Relaxed structures: F-43m GaP(110) on R-3m RbHoS2(11-20)

5 cells of GaP(110) on 2 of RbHoS2(11-20), with [1-1-2] along [1-100]; the film is strained by +4.7% and −3.0% in the plane and −0.5% along its normal. The learned potential PET-MAD placed the film on the substrate, for up to three pairs of terminations. DFT then relaxed up to 6 Å on each side of the interface, with the rest of the substrate held and the rest of the film rigid, and the same atoms of each slab alone.

The interface (50 Ga, 18 Ho, 50 P, 18 Rb and 36 S atoms), relaxed in r2SCAN+rVV10:
172
Lattice="6.9671 0 0 -2.3224 15.2097 0 0 0 50.4" pbc="T T F"
Rb 0.001 0.001 6.982
Rb 2.323 7.606 6.982
S 2.493 2.395 7.266
S -0.166 5.215 7.266
S 4.816 10 7.266
S 2.157 12.82 7.266
Ho 4.647 3.806 7.683
Ho 0.002 11.411 7.683
Rb 3.485 0.001 9.238
Ho 1.162 3.805 9.197
Rb -1.16 7.606 9.238
Ho 3.485 11.409 9.197
S 5.857 2.247 9.378
S 3.435 5.362 9.377
S 1.212 9.852 9.378
S -1.21 12.967 9.377
Rb 0.004 -0.001 11.392
S 2.33 2.349 11.351
Ho 4.645 3.804 11.429
S -0.005 5.257 11.352
Rb 2.326 7.604 11.392
S 4.652 9.954 11.351
Ho 0.001 11.409 11.429
S 2.317 12.861 11.352
Rb 3.484 0 13.399
S 5.806 2.338 13.399
Ho 1.161 3.802 13.399
S 3.484 5.267 13.399
Rb -1.161 7.605 13.399
S 1.161 9.943 13.399
Ho 3.484 11.407 13.399
S -1.161 12.872 13.399
Rb 0 0 15.41
S 2.322 2.338 15.41
Ho 4.645 3.802 15.41
S 0 5.267 15.41
Rb 2.322 7.605 15.41
S 4.645 9.943 15.41
Ho 0 11.407 15.41
S 2.322 12.872 15.41
Rb 3.484 0 17.421
S 5.806 2.338 17.421
Ho 1.161 3.802 17.421
S 3.484 5.267 17.421
Rb -1.161 7.605 17.421
S 1.161 9.943 17.421
Ho 3.484 11.407 17.421
S -1.161 12.872 17.421
Ho 4.631 3.768 19.422
S 0.002 5.216 19.395
Rb 2.337 7.581 19.414
S 4.65 9.981 19.382
Ho 0.018 11.442 19.37
Rb 0.003 0.017 19.456
S 2.329 2.318 19.513
S 2.33 12.893 19.489
Rb 5.803 7.566 21.228
S 1.189 9.936 21.317
S 3.478 5.251 21.424
S 5.846 2.256 21.522
Ho 1.143 3.878 21.54
Ho 3.511 11.329 21.487
S -1.183 12.951 21.453
Rb 1.251 15.198 21.93
S 4.869 9.777 23.121
S -0.201 5.397 23.201
Ho -0.094 11.341 23.163
Ho 4.78 3.818 23.302
Rb 2.235 7.68 23.319
S 2.295 12.482 23.752
S 2.312 2.741 23.86
Rb -1.873 15.025 23.971
P 6.087 2.938 25.818
Ga 1.447 3.61 25.874
P 1.547 5.955 25.929
P 3.701 8.984 25.948
P -0.744 12.05 25.859
P 1.389 15.097 25.855
Ga 1.544 12.777 25.989
Ga -1.154 9.82 26.361
Ga 5.7 0.797 26.53
Ga 3.571 6.801 26.603
P 2.657 2.868 27.823
Ga 5.019 12.681 27.849
Ga 2.67 0.55 27.855
Ga 4.961 3.539 27.851
Ga 0.435 6.576 27.882
P 0.359 8.916 27.906
Ga 2.645 9.642 27.927
P 2.741 11.966 27.857
P -1.96 15.02 27.888
P 5.124 5.85 27.98
Ga 6.136 0.512 29.844
P 6.171 2.84 29.79
Ga 1.519 3.551 29.783
P 1.552 5.883 29.838
P 3.846 8.928 29.835
Ga -0.824 9.646 29.831
P -0.773 11.981 29.789
Ga 1.54 12.689 29.784
P 1.509 15.018 29.799
Ga 3.843 6.596 29.852
Ga 2.675 0.514 31.726
P 2.701 2.838 31.726
Ga 4.997 3.556 31.726
P 5.024 5.88 31.726
Ga 0.353 6.598 31.726
P 0.379 8.921 31.726
Ga 2.675 9.639 31.726
P 2.702 11.963 31.726
Ga 4.997 12.681 31.726
P -1.943 15.005 31.726
Ga 6.158 0.514 33.639
P 6.185 2.838 33.639
Ga 1.514 3.556 33.639
P 1.54 5.88 33.639
Ga 3.836 6.598 33.639
P 3.863 8.921 33.639
Ga -0.809 9.639 33.639
P -0.782 11.963 33.639
Ga 1.514 12.681 33.639
P 1.54 15.005 33.639
Ga 2.675 0.514 35.551
P 2.701 2.838 35.551
Ga 4.997 3.556 35.551
P 5.024 5.88 35.551
Ga 0.353 6.598 35.551
P 0.379 8.921 35.551
Ga 2.675 9.639 35.551
P 2.702 11.963 35.551
Ga 4.997 12.681 35.551
P -1.943 15.005 35.551
Ga 6.158 0.514 37.464
P 6.185 2.838 37.464
Ga 1.514 3.556 37.464
P 1.54 5.88 37.464
Ga 3.836 6.598 37.464
P 3.863 8.921 37.464
Ga -0.809 9.639 37.464
P -0.782 11.963 37.464
Ga 1.514 12.681 37.464
P 1.54 15.005 37.464
Ga 2.666 0.521 39.352
P 2.685 2.851 39.386
Ga 4.988 3.563 39.352
P 5.008 5.893 39.386
Ga 0.343 6.605 39.352
P 0.363 8.935 39.386
Ga 2.666 9.647 39.352
P 2.685 11.977 39.386
Ga 4.988 12.689 39.352
P -1.959 15.019 39.386
P 6.192 2.846 41.274
P 1.547 5.888 41.274
P 3.869 8.93 41.274
P -0.775 11.972 41.274
P 1.547 15.014 41.274
Ga 6.168 0.526 41.351
Ga 1.523 3.568 41.351
Ga 3.845 6.61 41.351
Ga -0.799 9.652 41.351
Ga 1.523 12.694 41.351
Ga 2.353 0.731 42.779
Ga 4.675 3.773 42.779
Ga 0.031 6.815 42.779
Ga 2.353 9.857 42.779
Ga 4.675 12.899 42.779
P 2.591 2.936 43.382
P 4.913 5.978 43.382
P 0.269 9.02 43.382
P 2.591 12.062 43.382
P -2.054 15.104 43.382

The strained slab of F-43m GaP(110) alone (50 Ga and 50 P atoms), relaxed in r2SCAN+rVV10:
100
Lattice="6.9671 0 0 -2.3224 15.2097 0 0 0 30.72" pbc="T T F"
P 6.099 2.929 6.57
P 1.454 5.97 6.57
P 3.778 9.011 6.571
P -0.867 12.054 6.57
P 1.455 15.096 6.57
Ga 5.86 0.728 7.181
Ga 1.216 3.769 7.181
Ga 3.538 6.81 7.181
Ga -1.106 9.853 7.182
Ga 1.216 12.895 7.181
Ga 2.702 0.508 8.595
Ga 5.024 3.55 8.595
Ga 0.381 6.591 8.596
Ga 2.703 9.633 8.596
Ga 5.025 12.675 8.595
P 2.729 2.833 8.677
P 5.053 5.875 8.677
P 0.408 8.917 8.677
P 2.73 11.959 8.677
P -1.915 15.001 8.677
Ga 6.163 0.509 10.598
P 6.18 2.841 10.563
Ga 1.519 3.55 10.598
P 1.536 5.883 10.564
Ga 3.842 6.592 10.598
P 3.859 8.925 10.564
Ga -0.803 9.635 10.598
P -0.787 11.967 10.563
Ga 1.519 12.676 10.598
P 1.535 15.009 10.563
Ga 2.689 0.505 12.492
P 2.715 2.829 12.492
Ga 5.011 3.547 12.492
P 5.038 5.871 12.492
Ga 0.366 6.589 12.492
P 0.393 8.912 12.492
Ga 2.689 9.631 12.492
P 2.715 11.954 12.492
Ga 5.011 12.673 12.492
P -1.929 14.996 12.492
Ga 6.172 0.505 14.405
P 6.199 2.829 14.405
Ga 1.527 3.547 14.405
P 1.554 5.871 14.405
Ga 3.85 6.589 14.405
P 3.876 8.912 14.405
Ga -0.795 9.631 14.405
P -0.768 11.954 14.405
Ga 1.527 12.673 14.405
P 1.554 14.996 14.405
Ga 2.689 0.505 16.317
P 2.715 2.829 16.317
Ga 5.011 3.547 16.317
P 5.038 5.871 16.317
Ga 0.366 6.589 16.317
P 0.393 8.912 16.317
Ga 2.689 9.631 16.317
P 2.715 11.954 16.317
Ga 5.011 12.673 16.317
P -1.929 14.996 16.317
Ga 6.172 0.505 18.229
P 6.199 2.829 18.229
Ga 1.527 3.547 18.229
P 1.554 5.871 18.229
Ga 3.85 6.589 18.229
P 3.876 8.912 18.229
Ga -0.795 9.631 18.229
P -0.768 11.954 18.229
Ga 1.527 12.673 18.229
P 1.554 14.996 18.229
Ga 2.679 0.513 20.118
Ga 5.002 3.555 20.118
Ga 0.357 6.596 20.118
Ga 2.679 9.638 20.118
Ga 5.002 12.68 20.118
P 2.699 2.842 20.152
P 5.021 5.884 20.152
P 0.377 8.926 20.152
P 2.699 11.968 20.152
P -1.946 15.01 20.152
P 6.205 2.837 22.04
P 1.561 5.879 22.04
P 3.883 8.921 22.04
P -0.762 11.963 22.04
P 1.561 15.005 22.04
Ga 6.182 0.518 22.117
Ga 1.537 3.559 22.117
Ga 3.859 6.601 22.117
Ga -0.786 9.643 22.117
Ga 1.537 12.685 22.117
Ga 2.367 0.722 23.545
Ga 4.689 3.764 23.545
Ga 0.044 6.806 23.545
Ga 2.367 9.848 23.545
Ga 4.689 12.89 23.545
P 2.605 2.927 24.148
P 4.927 5.969 24.148
P 0.282 9.011 24.148
P 2.605 12.053 24.148
P -2.04 15.095 24.148
